Relaxed structures: Aea2 Si2CN4(100) on P41212 SiO2(100)

2 cells of Si2CN4(100) on 2 of SiO2(100), with [001] along [010]; the film is strained by +2.5% and −1.6% in the plane and +0.7% along its normal. The learned potential PET-MAD placed the film on the substrate, for up to three pairs of terminations. DFT then relaxed up to 6 Å on each side of the interface, with the rest of the substrate held and the rest of the film rigid, and the same atoms of each slab alone.

The strained slab of Aea2 Si2CN4(100) alone (14 C, 56 N and 28 Si atoms), relaxed in r2SCAN+rVV10:
98
Lattice="4.9536 0 0 0 13.7105 0 0 0 30.72" pbc="T T F"
N 4.794 2.199 6.628
N 2.318 9.055 6.628
N 2.522 3.967 6.825
N 0.044 10.822 6.821
C 2.775 5.163 6.891
N 2.956 6.34 6.927
C 0.298 12.017 6.888
N 0.479 13.195 6.927
Si 3.269 2.502 7.027
Si 0.792 9.357 7.026
Si 0.597 1.069 7.582
Si 3.074 7.925 7.582
N 2.307 1.359 7.85
N 4.783 8.216 7.849
N 4.804 1.021 9.184
N 2.327 7.876 9.184
Si 3.105 0.674 9.261
N 0.349 5.857 9.32
Si 0.628 7.53 9.261
N 2.826 12.713 9.322
C 0.43 4.719 9.724
C 2.907 11.574 9.725
N 0.461 3.577 10.105
N 2.937 10.432 10.106
Si 0.641 1.912 10.432
Si 3.118 8.767 10.432
N 2.322 1.493 10.576
N 4.799 8.348 10.576
N 4.809 1.544 11.931
N 2.332 8.399 11.931
Si 3.119 1.915 12.05
Si 0.642 8.77 12.05
N 2.887 3.553 12.333
N 0.41 10.408 12.333
C 2.909 4.712 12.622
C 0.432 11.567 12.622
N 2.877 5.869 12.901
N 0.4 12.724 12.901
Si 0.642 0.65 13.178
Si 3.119 7.505 13.178
N 2.332 1.018 13.297
N 4.809 7.873 13.297
N 4.809 1.021 14.673
N 2.333 7.877 14.673
Si 3.12 0.653 14.791
Si 0.644 7.508 14.791
N 0.403 5.872 15.074
N 2.879 12.727 15.074
C 0.429 4.713 15.364
C 2.906 11.568 15.364
N 0.408 3.556 15.651
N 2.885 10.412 15.651
Si 0.643 1.917 15.921
Si 3.12 8.772 15.921
N 2.333 1.551 16.036
N 4.81 8.406 16.036
N 4.809 1.544 17.414
N 2.332 8.399 17.414
Si 3.119 1.915 17.533
Si 0.642 8.77 17.533
N 2.887 3.553 17.816
N 0.41 10.408 17.816
C 2.909 4.712 18.105
C 0.432 11.567 18.105
N 2.877 5.869 18.384
N 0.4 12.724 18.384
Si 0.642 0.65 18.661
Si 3.119 7.505 18.661
N 2.332 1.018 18.78
N 4.809 7.873 18.78
N 4.797 1.073 20.134
N 2.32 7.928 20.134
Si 3.117 0.656 20.279
Si 0.64 7.511 20.279
N 0.454 5.847 20.603
N 2.931 12.702 20.603
C 0.435 4.706 20.978
C 2.912 11.561 20.978
Si 0.627 1.894 21.445
N 0.364 3.566 21.368
Si 3.104 8.749 21.445
N 2.841 10.421 21.368
N 2.327 1.549 21.524
N 4.804 8.405 21.524
N 4.78 1.226 22.866
N 2.303 8.082 22.866
Si 3.074 1.511 23.129
Si 0.597 8.366 23.129
Si 0.795 0.081 23.672
Si 3.272 6.936 23.672
N 2.961 3.11 23.753
C 2.783 4.283 23.802
N 0.485 9.965 23.753
C 0.306 11.138 23.802
N 2.496 5.474 23.862
N 0.02 12.329 23.862
N 2.321 0.372 24.078
N 4.798 7.227 24.078

The interface (14 C, 56 N, 64 O and 60 Si atoms), relaxed in r2SCAN+rVV10:
194
Lattice="4.9536 0 0 0 13.7105 0 0 0 51.84" pbc="T T F"
O 3.676 0.324 6.756
O 3.676 7.179 6.756
Si 3.956 0.175 8.233
Si 3.956 7.031 8.233
O 0.573 6.581 8.702
O 0.573 13.436 8.702
O 3.128 5.717 9.015
O 3.128 12.572 9.015
O 3.649 1.395 9.303
Si 1.604 5.606 9.307
O 3.649 8.251 9.303
Si 1.604 12.461 9.307
O 1.16 4.533 10.356
O 1.16 11.389 10.356
Si 3.381 1.703 10.841
Si 3.381 8.559 10.841
O 1.815 2.079 11.075
O 1.815 8.934 11.075
O 4.274 2.967 11.321
O 4.274 9.822 11.321
Si 0.876 3.332 11.432
Si 0.876 10.187 11.432
O 3.744 0.414 11.755
O 3.744 7.269 11.755
O 1.174 3.877 12.906
O 1.174 10.733 12.906
Si 3.989 0 13.301
Si 3.989 6.855 13.301
O 0.569 6.405 13.511
O 0.569 13.261 13.511
O 3.046 5.591 13.639
O 3.046 12.447 13.639
Si 1.513 5.141 13.849
Si 1.513 11.997 13.849
O 3.651 1.264 14.245
O 3.651 8.119 14.245
O 1.302 4.691 15.383
O 1.302 11.547 15.383
Si 3.441 1.714 15.778
Si 3.441 8.569 15.778
O 1.908 2.164 15.988
O 1.908 9.019 15.988
O 4.385 2.978 16.116
O 4.385 9.833 16.116
Si 0.964 3.428 16.326
Si 0.964 10.283 16.326
O 3.779 0.45 16.721
O 3.779 7.305 16.721
O 1.174 3.877 17.859
O 1.174 10.733 17.859
Si 3.989 0 18.255
Si 3.989 6.855 18.255
O 0.569 6.405 18.465
O 0.569 13.261 18.465
O 3.046 5.591 18.593
O 3.046 12.447 18.593
Si 1.513 5.141 18.803
Si 1.513 11.997 18.803
O 3.651 1.264 19.198
O 3.651 8.119 19.198
O 1.302 4.691 20.336
O 1.302 11.547 20.336
Si 3.441 1.714 20.732
Si 3.441 8.569 20.732
O 1.908 2.164 20.942
O 1.908 9.019 20.942
O 4.385 2.978 21.07
O 4.385 9.833 21.07
Si 0.964 3.428 21.28
Si 0.964 10.283 21.28
O 3.673 0.615 21.901
O 3.865 7.535 21.887
O 1.099 3.855 22.822
O 1.369 10.597 22.786
O 0.663 13.041 22.831
O 3.081 5.455 22.99
Si 4.165 13.591 23.247
Si 3.977 6.758 23.293
O 0.574 6.37 23.512
Si 1.631 5.156 23.608
Si 1.559 11.958 23.608
O 3.081 12.454 23.645
O 4.496 0.616 24.655
O 3.349 7.412 24.665
O 1.161 8.927 24.896
O 3.579 9.914 24.9
O 0.858 11.575 25.03
O 2.595 2.157 25.21
O 1.907 4.801 25.161
O 0.082 3.065 25.337
Si 0.165 10.139 25.348
Si 2.658 8.658 25.466
Si 4.114 1.786 25.678
Si 1.61 3.339 25.737
O 0.029 9.968 26.927
N 2.441 8.566 27.243
O 1.887 3.3 27.31
N 4.293 1.605 27.408
Si 1.018 9.314 28.006
Si 2.994 2.512 28.211
N 3.232 6.093 28.287
N 0.451 12.894 28.325
Si 3.301 7.771 28.546
Si 0.414 0.862 28.618
C 0.927 11.826 28.627
C 3.421 4.984 28.709
N 0.008 8.167 28.823
N 1.382 10.73 28.916
N 2.068 1.299 28.965
N 3.608 3.84 29.099
N 2.415 8.103 30.058
N 4.617 1.209 30.15
Si 2.965 0.699 30.334
Si 0.752 7.589 30.272
N 0.678 5.915 30.455
N 2.861 12.748 30.507
C 0.619 4.785 30.878
C 2.987 11.625 30.929
N 0.539 3.663 31.297
Si 0.583 1.976 31.446
N 3.084 10.511 31.359
Si 3.17 8.826 31.455
N 2.237 1.508 31.632
N 4.837 8.352 31.568
N 4.8 1.53 32.941
N 2.323 8.386 32.941
Si 3.11 1.901 33.059
Si 0.634 8.756 33.059
N 2.878 3.54 33.343
N 0.402 10.395 33.343
C 2.9 4.698 33.632
C 0.423 11.553 33.632
N 2.868 5.855 33.91
N 0.391 12.71 33.91
Si 0.633 0.636 34.188
Si 3.11 7.492 34.188
N 2.323 1.004 34.307
N 4.8 7.859 34.307
N 4.801 1.008 35.683
N 2.324 7.863 35.683
Si 3.112 0.64 35.801
Si 0.635 7.495 35.801
N 0.394 5.858 36.084
N 2.87 12.713 36.084
C 0.421 4.699 36.374
C 2.897 11.554 36.374
N 0.399 3.543 36.661
N 2.876 10.398 36.661
Si 0.634 1.903 36.931
Si 3.111 8.758 36.931
N 2.325 1.537 37.046
N 4.801 8.393 37.046
N 4.8 1.53 38.424
N 2.323 8.386 38.424
Si 3.11 1.901 38.542
Si 0.634 8.756 38.542
N 2.878 3.54 38.826
N 0.402 10.395 38.826
C 2.9 4.698 39.115
C 0.423 11.553 39.115
N 2.868 5.855 39.394
N 0.391 12.71 39.394
Si 0.633 0.636 39.671
Si 3.11 7.492 39.671
N 2.323 1.004 39.79
N 4.8 7.859 39.79
N 4.788 1.06 41.144
N 2.311 7.915 41.144
Si 3.108 0.642 41.289
Si 0.631 7.497 41.289
N 0.445 5.833 41.613
N 2.922 12.689 41.613
C 0.426 4.692 41.988
C 2.903 11.548 41.988
N 0.355 3.552 42.378
N 2.832 10.407 42.378
N 2.318 1.536 42.534
Si 0.619 1.88 42.455
N 4.795 8.391 42.534
Si 3.096 8.735 42.455
N 4.771 1.213 43.876
N 2.295 8.068 43.876
Si 3.065 1.497 44.139
Si 0.588 8.353 44.139
Si 0.786 0.067 44.682
Si 3.263 6.923 44.682
N 2.953 3.097 44.763
C 2.774 4.269 44.812
N 0.476 9.952 44.763
C 0.297 11.124 44.812
N 2.488 5.46 44.872
N 0.011 12.316 44.872
N 2.312 0.358 45.088
N 4.789 7.213 45.088
